Relaxed surfaces of La4Co3O9 (Pnma)

Miller indices refer to the conventional cell with roughly a = 5.5 Å, b = 28.5 Å, c = 5.7 Å. A slab's termination, or an adsorbate's site, needn't be the most stable one. Unless it was free, the lattice is the bulk crystal's, which may come from another functional.

A (100) slab with O added as an adsorbate (Co24La32O73), relaxed in r2SCAN+U with the first 36 atoms held:
129
Lattice="5.6997 0 0 0 28.3974 0 0 0 26.503" pbc="T T F"
O 3.815 2.969 6.719
O 3.814 11.225 6.719
O 4.806 17.482 6.894
O 4.797 25.1 6.89
Co 5.551 2.895 7.708
Co 5.551 11.299 7.708
O 5.044 21.297 7.827
La 3.071 4.828 7.88
La 3.068 9.367 7.88
Co 3.043 17.483 7.879
Co 3.037 25.127 7.89
O 0.337 0.895 8.009
La 2.783 1.297 7.982
La 2.787 12.9 7.981
O 0.339 13.298 8.007
La 5.564 15.627 7.996
La 5.555 26.962 7.991
O 2.264 7.098 8.141
La 0.086 19.178 8.136
La 0.088 23.416 8.134
O 5.303 5.352 8.162
Co 0.325 7.101 8.215
O 5.302 8.85 8.158
O 3.24 15.189 8.17
O 2.458 19.493 8.239
O 2.465 23.115 8.233
O 3.234 27.404 8.176
Co 3.17 21.303 8.365
O 1.53 3.282 8.808
O 1.53 10.915 8.81
O 1.37 17.122 9.061
O 1.353 25.478 9.057
O 4.363 2.888 9.341
O 4.364 11.312 9.342
O 4.184 17.582 9.535
O 4.178 25.03 9.541
Co 2.5 7.102 10.238
O 2.482 0.879 10.526
Co 2.787 3.064 10.534
La 5.54 4.821 10.546
La 5.541 9.379 10.543
Co 2.789 11.137 10.537
O 2.487 13.328 10.534
O 3.488 21.291 10.497
La 0.069 1.355 10.619
O 3.171 5.294 10.554
O 3.175 8.909 10.555
La 0.071 12.844 10.618
La 2.945 15.635 10.599
La 2.943 26.966 10.601
O 5.358 15.119 10.655
Co 0.046 17.318 10.686
O 0.418 23.057 10.747
Co 0.05 25.269 10.699
O 5.369 27.468 10.7
O 0.564 7.103 10.783
La 2.776 19.089 10.777
O 0.421 19.522 10.754
La 2.771 23.496 10.78
Co 5.377 21.289 11.102
O 1.239 3.271 11.736
O 1.243 10.923 11.741
O 1.59 25.45 11.942
O 1.518 17.109 12.007
O 4.114 2.921 12.064
O 4.11 11.291 12.07
O 4.406 17.46 12.182
O 4.459 25.096 12.267
Co 0.329 7.105 12.896
La 2.934 4.891 13.225
O 5.292 5.332 13.245
La 2.933 9.325 13.233
O 5.136 21.284 13.206
O 0.332 0.918 13.329
Co 5.651 3.11 13.309
O 5.294 8.88 13.255
Co 5.652 11.095 13.308
O 0.328 13.286 13.318
La 2.755 1.41 13.406
La 2.759 12.807 13.415
La 5.618 15.585 13.385
O 2.56 19.44 13.432
La 5.629 27.023 13.382
O 2.223 7.109 13.492
O 3.183 15.114 13.497
Co 2.907 17.258 13.451
La 0.185 19.026 13.462
O 2.532 23.061 13.478
La 0.161 23.551 13.467
Co 2.914 25.308 13.471
O 3.22 27.499 13.476
Co 3.21 21.246 13.792
O 1.525 3.378 14.46
O 1.527 10.862 14.471
O 1.335 25.497 14.65
O 1.373 17.095 14.814
O 4.388 17.52 14.878
O 4.339 2.912 14.952
O 4.338 11.289 14.957
O 4.167 25.08 15.19
Co 2.534 7.1 15.626
O 2.456 0.965 15.825
O 3.245 5.291 15.757
O 3.239 8.914 15.759
O 0.544 19.604 15.827
Co 5.408 21.282 15.838
La 5.618 4.972 15.863
La 5.617 9.223 15.865
O 2.489 13.262 15.875
O 5.359 15.101 15.871
O 3.463 21.199 15.877
O 0.392 23.052 15.86
La 0.141 1.407 16.009
La 0.153 12.779 15.999
La 2.922 27.066 16.023
O 5.36 27.468 15.997
Co 2.662 3.283 16.118
Co 2.67 10.91 16.132
La 2.933 15.518 16.104
La 2.647 23.516 16.119
O 0.658 7.101 16.165
La 2.733 18.939 16.204
Co 5.685 17.124 16.284
Co 0.157 25.447 16.288
O 0.903 3.275 17.1
O 0.907 10.918 17.101
O 1.422 17.093 17.314
O 4.244 17.277 17.331
O 1.907 25.365 17.267

A (100) slab with O added as an adsorbate (Co24La32O73, net moment 2 μB), relaxed in r2SCAN+U with the first 36 atoms held:
129
Lattice="5.6997 0 0 0 28.3974 0 0 0 26.503" pbc="T T F"
O 3.815 2.969 6.719
O 3.814 11.225 6.719
O 4.806 17.482 6.894
O 4.797 25.1 6.89
Co 5.551 2.895 7.708
Co 5.551 11.299 7.708
O 5.044 21.297 7.827
La 3.071 4.828 7.88
La 3.068 9.367 7.88
Co 3.043 17.483 7.879
Co 3.037 25.127 7.89
O 0.337 0.895 8.009
La 2.783 1.297 7.982
La 2.787 12.9 7.981
O 0.339 13.298 8.007
La 5.564 15.627 7.996
La 5.555 26.962 7.991
O 2.264 7.098 8.141
La 0.086 19.178 8.136
La 0.088 23.416 8.134
O 5.303 5.352 8.162
Co 0.325 7.101 8.215
O 5.302 8.85 8.158
O 3.24 15.189 8.17
O 2.458 19.493 8.239
O 2.465 23.115 8.233
O 3.234 27.404 8.176
Co 3.17 21.303 8.365
O 1.53 3.282 8.808
O 1.53 10.915 8.81
O 1.37 17.122 9.061
O 1.353 25.478 9.057
O 4.363 2.888 9.341
O 4.364 11.312 9.342
O 4.184 17.582 9.535
O 4.178 25.03 9.541
Co 2.499 7.101 10.238
O 2.481 0.878 10.525
Co 2.787 3.064 10.534
La 5.54 4.82 10.546
La 5.541 9.381 10.545
Co 2.788 11.135 10.534
O 2.485 13.326 10.514
O 3.488 21.3 10.479
La 0.067 1.353 10.62
O 3.17 5.293 10.554
O 3.172 8.91 10.557
La 0.07 12.849 10.622
La 2.949 15.625 10.605
La 2.942 26.966 10.602
O 5.385 15.156 10.673
Co 0.041 17.313 10.689
O 0.384 19.484 10.746
O 0.417 23.046 10.745
Co 0.048 25.267 10.701
O 5.365 27.466 10.699
O 0.561 7.103 10.78
La 2.758 19.115 10.761
La 2.769 23.5 10.782
Co 5.373 21.277 11.101
O 1.237 3.268 11.736
O 1.237 10.944 11.736
O 1.586 25.453 11.941
O 1.544 17.119 12.039
O 4.112 2.919 12.064
O 4.115 11.289 12.063
O 4.288 17.487 12.172
O 4.457 25.089 12.273
Co 0.329 7.102 12.895
La 2.934 4.888 13.229
O 5.293 5.331 13.246
O 5.295 8.878 13.249
La 2.936 9.318 13.233
O 5.117 21.273 13.181
O 0.329 0.913 13.328
Co 5.649 3.109 13.309
Co 5.651 11.092 13.31
O 0.326 13.295 13.331
La 2.753 1.405 13.407
La 2.76 12.801 13.411
O 3.221 15.08 13.378
La 5.612 15.579 13.417
Co 2.896 17.287 13.403
O 2.494 19.495 13.353
La 5.626 27.017 13.384
O 2.222 7.106 13.491
La 0.153 19.029 13.5
O 2.523 23.074 13.476
La 0.149 23.535 13.469
Co 2.906 25.298 13.475
O 3.212 27.491 13.479
Co 3.193 21.254 13.791
O 1.523 3.373 14.459
O 1.523 10.842 14.468
O 1.525 17.109 14.676
O 1.323 25.483 14.655
O 4.219 17.469 14.755
O 4.336 2.91 14.95
O 4.343 11.289 14.956
O 4.157 25.076 15.203
Co 2.531 7.099 15.629
O 2.455 0.963 15.825
O 3.243 5.289 15.757
O 3.243 8.912 15.757
O 0.469 19.544 15.824
La 5.615 4.971 15.866
La 5.618 9.221 15.866
O 2.474 13.251 15.851
O 5.384 15.132 15.881
O 3.436 21.205 15.869
Co 5.378 21.25 15.892
O 0.382 23.014 15.854
La 0.137 1.406 16.007
La 0.156 12.779 16.006
La 2.909 27.062 16.022
O 5.356 27.47 15.991
Co 2.659 3.277 16.119
Co 2.669 10.917 16.125
La 2.906 15.547 16.103
La 2.627 23.513 16.123
O 0.657 7.099 16.166
La 2.707 18.904 16.219
Co 0.143 25.463 16.292
Co 5.628 17.038 16.508
O 0.898 3.272 17.1
O 0.905 10.923 17.1
O 1.517 17.066 17.295
O 1.886 25.376 17.272
O 4.097 17.315 17.358

A (100) slab with O added as an adsorbate (Co24La32O73), relaxed in r2SCAN+U with the first 36 atoms held:
129
Lattice="5.6997 0 0 0 28.3974 0 0 0 26.503" pbc="T T F"
O 3.815 2.969 6.719
O 3.814 11.225 6.719
O 4.806 17.482 6.894
O 4.797 25.1 6.89
Co 5.551 2.895 7.708
Co 5.551 11.299 7.708
O 5.044 21.297 7.827
La 3.071 4.828 7.88
La 3.068 9.367 7.88
Co 3.043 17.483 7.879
Co 3.037 25.127 7.89
O 0.337 0.895 8.009
La 2.783 1.297 7.982
La 2.787 12.9 7.981
O 0.339 13.298 8.007
La 5.564 15.627 7.996
La 5.555 26.962 7.991
O 2.264 7.098 8.141
La 0.086 19.178 8.136
La 0.088 23.416 8.134
O 5.303 5.352 8.162
Co 0.325 7.101 8.215
O 5.302 8.85 8.158
O 3.24 15.189 8.17
O 2.458 19.493 8.239
O 2.465 23.115 8.233
O 3.234 27.404 8.176
Co 3.17 21.303 8.365
O 1.53 3.282 8.808
O 1.53 10.915 8.81
O 1.37 17.122 9.061
O 1.353 25.478 9.057
O 4.363 2.888 9.341
O 4.364 11.312 9.342
O 4.184 17.582 9.535
O 4.178 25.03 9.541
Co 2.497 7.104 10.24
O 2.479 0.876 10.524
Co 2.784 3.062 10.532
La 5.538 4.82 10.547
La 5.54 9.383 10.542
Co 2.784 11.15 10.538
O 2.485 13.332 10.521
O 3.485 21.295 10.477
La 0.064 1.35 10.62
O 3.166 5.294 10.552
O 3.167 8.916 10.559
La 0.063 12.858 10.621
La 2.945 15.634 10.591
La 2.939 26.963 10.603
O 5.372 15.148 10.665
Co 0.036 17.324 10.704
La 2.759 19.109 10.749
O 0.399 19.495 10.742
O 0.416 23.043 10.743
Co 0.047 25.258 10.702
O 5.365 27.46 10.705
O 0.558 7.106 10.775
La 2.767 23.491 10.778
Co 5.372 21.273 11.105
O 1.233 3.263 11.732
O 1.224 10.949 11.732
O 1.587 25.434 11.94
O 1.54 17.122 12.027
O 4.108 2.918 12.061
O 4.092 11.317 12.078
O 4.337 17.459 12.178
O 4.451 25.071 12.272
Co 0.322 7.106 12.894
La 2.929 4.889 13.223
O 5.288 5.332 13.238
O 5.29 8.887 13.241
La 2.925 9.331 13.222
O 5.102 21.265 13.179
O 0.323 0.91 13.329
Co 5.644 3.104 13.307
Co 5.64 11.108 13.307
O 0.31 13.311 13.336
La 2.747 1.404 13.402
La 2.747 12.83 13.434
O 3.151 15.176 13.443
La 5.613 15.598 13.445
O 2.548 19.402 13.376
La 5.618 27.011 13.382
O 2.219 7.111 13.477
Co 2.888 17.294 13.457
La 0.144 19.031 13.55
O 2.502 23.023 13.504
La 0.141 23.525 13.471
Co 2.9 25.291 13.472
O 3.208 27.491 13.463
Co 3.19 21.205 13.83
O 1.518 3.376 14.453
O 1.521 10.868 14.458
O 1.316 25.478 14.644
O 1.429 17.115 14.777
O 4.331 2.908 14.946
O 4.234 17.501 14.852
O 4.33 11.296 14.954
O 4.141 25.08 15.184
Co 2.524 7.099 15.614
O 3.236 5.289 15.749
O 3.231 8.914 15.744
O 2.45 0.963 15.82
O 0.529 19.639 15.831
La 5.608 4.964 15.859
La 5.605 9.217 15.852
O 2.46 13.249 15.866
O 5.327 15.099 15.891
O 3.437 21.191 15.895
Co 5.374 21.298 15.946
O 0.348 23.075 15.89
La 0.129 1.397 16.003
La 0.135 12.772 16.019
La 2.902 27.059 16.018
O 5.354 27.458 15.99
Co 2.651 3.272 16.113
O 0.647 7.097 16.143
Co 2.656 10.915 16.125
La 2.627 23.513 16.115
La 2.888 15.542 16.189
La 2.699 18.89 16.346
Co 0.138 25.434 16.285
Co 5.623 17.026 16.493
O 0.89 3.265 17.093
O 0.894 10.904 17.099
O 1.896 25.372 17.264
O 1.484 17.06 17.367
O 4.11 17.288 17.413

A (100) slab with O added as an adsorbate (Co24La32O73, net moment 4 μB), relaxed in r2SCAN+U with the first 36 atoms held:
129
Lattice="5.6997 0 0 0 28.3974 0 0 0 26.503" pbc="T T F"
O 3.815 2.969 6.719
O 3.814 11.225 6.719
O 4.806 17.482 6.894
O 4.797 25.1 6.89
Co 5.551 2.895 7.708
Co 5.551 11.299 7.708
O 5.044 21.297 7.827
La 3.071 4.828 7.88
La 3.068 9.367 7.88
Co 3.043 17.483 7.879
Co 3.037 25.127 7.89
O 0.337 0.895 8.009
La 2.783 1.297 7.982
La 2.787 12.9 7.981
O 0.339 13.298 8.007
La 5.564 15.627 7.996
La 5.555 26.962 7.991
O 2.264 7.098 8.141
La 0.086 19.178 8.136
La 0.088 23.416 8.134
O 5.303 5.352 8.162
Co 0.325 7.101 8.215
O 5.302 8.85 8.158
O 3.24 15.189 8.17
O 2.458 19.493 8.239
O 2.465 23.115 8.233
O 3.234 27.404 8.176
Co 3.17 21.303 8.365
O 1.53 3.282 8.808
O 1.53 10.915 8.81
O 1.37 17.122 9.061
O 1.353 25.478 9.057
O 4.363 2.888 9.341
O 4.364 11.312 9.342
O 4.184 17.582 9.535
O 4.178 25.03 9.541
Co 2.503 7.106 10.244
O 2.482 0.871 10.531
Co 2.787 3.06 10.536
La 5.544 4.823 10.545
La 5.549 9.384 10.545
Co 2.792 11.153 10.543
O 2.486 13.335 10.511
O 3.475 21.297 10.461
La 0.066 1.347 10.626
O 3.172 5.294 10.558
O 3.177 8.917 10.564
La 0.072 12.854 10.613
La 2.938 15.634 10.595
La 2.939 26.957 10.602
O 5.373 15.15 10.662
Co 0.03 17.32 10.688
La 2.751 19.112 10.74
O 0.389 19.492 10.724
O 0.422 23.046 10.73
Co 0.049 25.243 10.714
O 5.364 27.454 10.723
O 0.565 7.106 10.782
La 2.769 23.489 10.781
Co 5.367 21.277 11.061
O 1.231 3.262 11.73
O 1.229 10.954 11.725
O 1.601 25.434 11.948
O 1.506 17.137 12.014
O 4.109 2.915 12.072
O 4.11 11.325 12.084
O 4.315 17.484 12.174
O 4.471 25.052 12.299
Co 0.337 7.118 12.905
O 5.109 21.238 13.11
La 2.939 4.894 13.222
O 5.304 5.336 13.247
La 2.949 9.339 13.229
O 0.332 0.901 13.331
Co 5.653 3.108 13.309
O 5.315 8.902 13.251
Co 5.671 11.128 13.315
O 2.536 19.428 13.348
La 2.759 1.39 13.412
La 2.791 12.85 13.44
O 0.342 13.319 13.352
O 3.191 15.183 13.376
La 5.658 15.597 13.409
Co 2.912 17.296 13.433
La 5.636 26.991 13.38
O 2.238 7.118 13.478
La 0.164 19.038 13.487
O 2.534 23.015 13.514
La 0.148 23.471 13.503
Co 2.913 25.256 13.491
O 3.214 27.459 13.495
Co 3.229 21.196 13.849
O 1.569 10.888 14.449
O 1.537 3.365 14.45
O 1.504 17.134 14.707
O 1.317 25.422 14.665
O 4.345 17.501 14.795
O 4.344 2.917 14.959
O 4.394 11.341 14.973
O 4.17 25.031 15.242
Co 2.545 7.13 15.613
O 3.251 5.312 15.744
O 3.26 8.948 15.748
O 2.458 0.935 15.816
O 0.412 22.815 15.842
La 5.625 4.994 15.853
La 5.638 9.275 15.863
O 2.537 13.259 15.875
O 5.515 15.252 15.871
O 3.494 21.17 15.908
La 0.15 1.411 16.002
La 0.193 12.863 16.021
O 0.384 19.304 15.971
La 2.915 27.038 16.015
O 5.356 27.468 15.982
Co 2.669 3.303 16.112
O 0.663 7.129 16.132
Co 2.7 10.98 16.121
Co 5.436 21.063 16.065
La 2.62 23.464 16.138
La 2.974 15.593 16.247
Co 0.035 17.21 16.151
Co 0.145 25.492 16.308
La 2.813 18.834 16.45
O 0.914 3.287 17.086
O 0.923 10.987 17.085
O 1.508 17.066 17.272
O 4.245 17.296 17.311
O 1.868 25.351 17.273

A (100) slab with O added as an adsorbate (Co24La32O73), relaxed in r2SCAN+U with the first 36 atoms held:
129
Lattice="5.6997 0 0 0 28.3974 0 0 0 26.503" pbc="T T F"
O 3.815 2.969 6.719
O 3.814 11.225 6.719
O 4.806 17.482 6.894
O 4.797 25.1 6.89
Co 5.551 2.895 7.708
Co 5.551 11.299 7.708
O 5.044 21.297 7.827
La 3.071 4.828 7.88
La 3.068 9.367 7.88
Co 3.043 17.483 7.879
Co 3.037 25.127 7.89
O 0.337 0.895 8.009
La 2.783 1.297 7.982
La 2.787 12.9 7.981
O 0.339 13.298 8.007
La 5.564 15.627 7.996
La 5.555 26.962 7.991
O 2.264 7.098 8.141
La 0.086 19.178 8.136
La 0.088 23.416 8.134
O 5.303 5.352 8.162
Co 0.325 7.101 8.215
O 5.302 8.85 8.158
O 3.24 15.189 8.17
O 2.458 19.493 8.239
O 2.465 23.115 8.233
O 3.234 27.404 8.176
Co 3.17 21.303 8.365
O 1.53 3.282 8.808
O 1.53 10.915 8.81
O 1.37 17.122 9.061
O 1.353 25.478 9.057
O 4.363 2.888 9.341
O 4.364 11.312 9.342
O 4.184 17.582 9.535
O 4.178 25.03 9.541
Co 2.499 7.105 10.239
O 2.48 0.867 10.528
Co 2.785 3.067 10.531
La 5.541 4.831 10.543
La 5.54 9.395 10.544
Co 2.787 11.15 10.538
O 2.484 13.33 10.536
O 3.479 21.313 10.476
La 0.062 1.356 10.62
O 3.168 5.287 10.556
O 3.172 8.906 10.556
La 0.069 12.863 10.626
La 2.951 15.643 10.615
La 2.936 26.961 10.598
O 5.359 15.126 10.655
Co 0.049 17.316 10.689
O 0.417 19.527 10.729
Co 0.047 25.268 10.704
O 5.36 27.456 10.719
O 0.56 7.098 10.776
La 2.772 19.084 10.781
O 0.419 23.072 10.766
La 2.774 23.485 10.755
Co 5.373 21.277 11.074
O 1.232 3.254 11.732
O 1.24 10.929 11.74
O 1.533 17.132 12.002
O 1.582 25.441 11.961
O 4.107 2.907 12.063
O 4.109 11.292 12.069
O 4.414 17.49 12.184
O 4.452 25.072 12.287
Co 0.325 7.11 12.891
O 5.115 21.296 13.132
La 2.929 4.902 13.221
O 5.291 5.327 13.241
O 5.291 8.876 13.247
La 2.93 9.341 13.23
O 0.325 0.902 13.331
Co 5.644 3.115 13.304
Co 5.65 11.107 13.308
O 0.331 13.305 13.336
La 2.747 1.416 13.402
La 2.756 12.825 13.42
La 5.617 15.623 13.443
O 2.514 19.52 13.38
La 0.152 23.516 13.42
La 5.624 27.015 13.384
O 2.219 7.105 13.484
O 3.203 15.105 13.499
Co 2.917 17.306 13.47
La 0.179 19.006 13.484
Co 2.901 25.297 13.487
O 3.207 27.479 13.506
O 2.513 23.058 13.582
Co 3.232 21.239 13.801
O 1.521 3.362 14.454
O 1.517 10.849 14.47
O 1.312 25.442 14.676
O 1.425 17.178 14.811
O 4.329 2.91 14.944
O 4.332 11.281 14.949
O 4.368 17.573 14.894
O 4.158 25.083 15.233
Co 2.525 7.109 15.618
O 3.238 5.293 15.746
O 2.458 0.96 15.829
O 3.232 8.914 15.757
La 5.608 4.989 15.856
La 5.608 9.23 15.861
O 2.475 13.225 15.887
O 5.363 15.089 15.896
O 0.516 19.813 15.93
La 0.137 1.431 16.003
La 0.136 12.775 16.005
O 3.533 21.223 15.953
O 0.296 22.974 15.953
La 2.911 27.093 16.021
O 5.353 27.483 15.999
Co 2.658 3.299 16.115
Co 2.656 10.931 16.131
La 2.893 15.515 16.132
Co 5.355 21.312 16.074
La 2.628 23.553 16.112
O 0.651 7.093 16.158
La 2.762 18.783 16.331
Co 0.135 25.51 16.311
Co 5.637 17.008 16.476
O 0.9 3.279 17.095
O 0.888 10.905 17.106
O 1.871 25.367 17.273
O 1.495 17.083 17.366
O 4.104 17.258 17.423

A (100) slab with O added as an adsorbate (Co24La32O73, net moment 2 μB), relaxed in r2SCAN+U with the first 36 atoms held:
129
Lattice="5.6997 0 0 0 28.3974 0 0 0 26.503" pbc="T T F"
O 3.815 2.969 6.719
O 3.814 11.225 6.719
O 4.806 17.482 6.894
O 4.797 25.1 6.89
Co 5.551 2.895 7.708
Co 5.551 11.299 7.708
O 5.044 21.297 7.827
La 3.071 4.828 7.88
La 3.068 9.367 7.88
Co 3.043 17.483 7.879
Co 3.037 25.127 7.89
O 0.337 0.895 8.009
La 2.783 1.297 7.982
La 2.787 12.9 7.981
O 0.339 13.298 8.007
La 5.564 15.627 7.996
La 5.555 26.962 7.991
O 2.264 7.098 8.141
La 0.086 19.178 8.136
La 0.088 23.416 8.134
O 5.303 5.352 8.162
Co 0.325 7.101 8.215
O 5.302 8.85 8.158
O 3.24 15.189 8.17
O 2.458 19.493 8.239
O 2.465 23.115 8.233
O 3.234 27.404 8.176
Co 3.17 21.303 8.365
O 1.53 3.282 8.808
O 1.53 10.915 8.81
O 1.37 17.122 9.061
O 1.353 25.478 9.057
O 4.363 2.888 9.341
O 4.364 11.312 9.342
O 4.184 17.582 9.535
O 4.178 25.03 9.541
Co 2.497 7.097 10.233
O 2.479 0.881 10.531
Co 2.786 3.058 10.534
La 5.539 4.813 10.548
La 5.56 9.403 10.52
Co 2.795 11.155 10.545
O 3.49 21.307 10.48
La 0.069 1.342 10.618
O 3.169 5.298 10.554
O 3.182 8.906 10.57
La 0.074 12.871 10.61
O 2.478 13.301 10.558
O 5.371 15.095 10.65
La 2.957 15.668 10.622
La 2.941 26.951 10.602
Co 0.05 17.346 10.688
O 0.421 19.531 10.718
Co 0.049 25.255 10.704
O 5.367 27.469 10.699
O 0.563 7.123 10.795
La 2.767 19.107 10.794
O 0.421 23.063 10.75
La 2.77 23.482 10.778
Co 5.379 21.281 11.101
O 1.238 3.277 11.735
O 1.261 10.904 11.774
O 1.586 25.459 11.945
O 1.529 17.103 11.983
O 4.112 2.929 12.063
O 4.129 11.274 12.087
O 4.409 17.462 12.171
O 4.456 25.093 12.275
Co 0.326 7.105 12.894
La 2.934 4.875 13.229
O 5.291 5.34 13.241
La 2.93 9.3 13.152
O 5.117 21.288 13.173
O 0.329 0.92 13.339
Co 5.65 3.102 13.308
O 5.294 8.884 13.31
Co 5.653 11.095 13.328
La 2.751 1.392 13.4
La 2.757 12.858 13.374
O 0.313 13.245 13.431
O 3.209 15.06 13.389
La 5.609 15.654 13.426
Co 2.903 17.291 13.446
O 2.518 19.49 13.38
La 5.624 27.002 13.383
O 2.22 7.115 13.509
La 0.17 19.027 13.548
O 2.52 23.072 13.515
La 0.149 23.52 13.472
Co 2.904 25.292 13.479
O 3.213 27.503 13.472
Co 3.21 21.244 13.825
O 1.52 3.394 14.458
O 1.523 10.779 14.485
O 1.322 25.508 14.654
O 1.415 17.082 14.778
O 4.335 2.927 14.948
O 4.336 17.459 14.862
O 4.315 11.262 15.053
O 4.15 25.095 15.199
Co 2.534 7.106 15.619
O 2.456 0.986 15.825
O 3.243 5.304 15.763
O 3.241 8.942 15.781
La 5.62 9.179 15.843
O 2.468 13.167 15.836
La 5.612 4.946 15.864
O 5.382 15.057 15.932
O 0.521 19.604 15.882
O 3.462 21.215 15.905
O 0.368 23.065 15.88
La 0.127 1.383 15.999
Co 2.663 10.92 16.039
La 0.159 12.866 15.977
Co 5.403 21.277 15.976
La 2.903 27.052 16.03
O 5.361 27.47 16.01
Co 2.65 3.252 16.114
La 2.639 23.502 16.121
O 0.651 7.113 16.161
La 2.898 15.595 16.164
La 2.741 18.886 16.283
Co 0.147 25.437 16.292
Co 5.651 17.067 16.455
O 0.884 3.266 17.096
O 1.198 10.876 17.095
O 1.9 25.378 17.272
O 1.509 17.063 17.352
O 4.104 17.262 17.388

A (100) slab with O added as an adsorbate (Co24La32O73, net moment 2 μB), relaxed in r2SCAN+U with the first 36 atoms held:
129
Lattice="5.6997 0 0 0 28.3974 0 0 0 26.503" pbc="T T F"
O 3.815 2.969 6.719
O 3.814 11.225 6.719
O 4.806 17.482 6.894
O 4.797 25.1 6.89
Co 5.551 2.895 7.708
Co 5.551 11.299 7.708
O 5.044 21.297 7.827
La 3.071 4.828 7.88
La 3.068 9.367 7.88
Co 3.043 17.483 7.879
Co 3.037 25.127 7.89
O 0.337 0.895 8.009
La 2.783 1.297 7.982
La 2.787 12.9 7.981
O 0.339 13.298 8.007
La 5.564 15.627 7.996
La 5.555 26.962 7.991
O 2.264 7.098 8.141
La 0.086 19.178 8.136
La 0.088 23.416 8.134
O 5.303 5.352 8.162
Co 0.325 7.101 8.215
O 5.302 8.85 8.158
O 3.24 15.189 8.17
O 2.458 19.493 8.239
O 2.465 23.115 8.233
O 3.234 27.404 8.176
Co 3.17 21.303 8.365
O 1.53 3.282 8.808
O 1.53 10.915 8.81
O 1.37 17.122 9.061
O 1.353 25.478 9.057
O 4.363 2.888 9.341
O 4.364 11.312 9.342
O 4.184 17.582 9.535
O 4.178 25.03 9.541
Co 2.498 7.099 10.24
O 2.481 0.875 10.527
Co 2.786 3.064 10.533
La 5.539 4.817 10.546
O 3.173 8.909 10.549
La 5.539 9.374 10.54
Co 2.783 11.135 10.535
O 2.484 13.329 10.522
O 3.471 21.288 10.477
La 0.065 1.351 10.623
O 3.171 5.29 10.553
La 0.063 12.846 10.623
La 2.928 15.627 10.595
La 2.941 26.967 10.612
O 5.361 15.147 10.656
Co 0.021 17.31 10.699
La 2.745 19.101 10.744
O 0.381 19.492 10.742
O 0.411 23.043 10.735
Co 0.047 25.258 10.702
O 5.365 27.46 10.709
O 0.561 7.097 10.781
La 2.765 23.495 10.769
Co 5.359 21.278 11.086
O 1.237 3.261 11.736
O 1.228 10.926 11.725
O 1.589 25.432 11.939
O 1.491 17.125 12.026
O 4.113 2.912 12.061
O 4.093 11.302 12.075
O 4.3 17.441 12.189
O 4.454 25.074 12.272
Co 0.323 7.099 12.895
La 2.931 4.886 13.23
O 5.289 5.324 13.244
O 5.292 8.877 13.246
La 2.931 9.322 13.236
O 5.103 21.269 13.162
O 0.327 0.907 13.33
Co 5.647 3.103 13.31
Co 5.647 11.085 13.3
O 0.327 13.282 13.28
La 2.751 1.403 13.404
La 2.76 12.822 13.423
O 3.14 15.174 13.407
La 5.631 15.556 13.419
Co 2.89 17.279 13.436
O 2.555 19.4 13.352
La 5.623 27.009 13.384
O 2.217 7.103 13.487
La 0.156 19.046 13.502
O 2.51 23.022 13.495
La 0.145 23.522 13.468
Co 2.904 25.284 13.473
O 3.208 27.484 13.467
Co 3.195 21.203 13.823
O 1.521 3.368 14.457
O 1.53 10.872 14.455
O 1.319 25.471 14.644
O 1.466 17.106 14.747
O 4.32 17.521 14.838
O 4.333 2.902 14.948
O 4.343 11.286 14.947
O 4.147 25.068 15.19
Co 2.528 7.094 15.623
O 3.237 8.91 15.745
O 2.453 0.955 15.823
O 3.239 5.283 15.754
O 5.333 15.043 15.766
O 0.529 19.585 15.802
La 5.611 4.962 15.866
La 5.616 9.213 15.865
O 2.486 13.243 15.865
O 3.452 21.186 15.886
Co 5.395 21.258 15.925
O 0.365 23.035 15.871
La 0.133 1.394 16.004
La 0.156 12.767 16.005
La 2.905 27.051 16.015
O 5.356 27.454 15.983
Co 2.655 3.268 16.116
Co 2.671 10.921 16.122
La 2.63 23.499 16.116
O 0.652 7.09 16.158
La 2.956 15.54 16.196
Co 5.692 17.124 16.245
Co 0.142 25.435 16.284
La 2.747 18.877 16.352
O 0.893 3.26 17.096
O 0.911 10.887 17.1
O 1.504 17.107 17.336
O 1.892 25.361 17.261
O 4.218 17.261 17.383
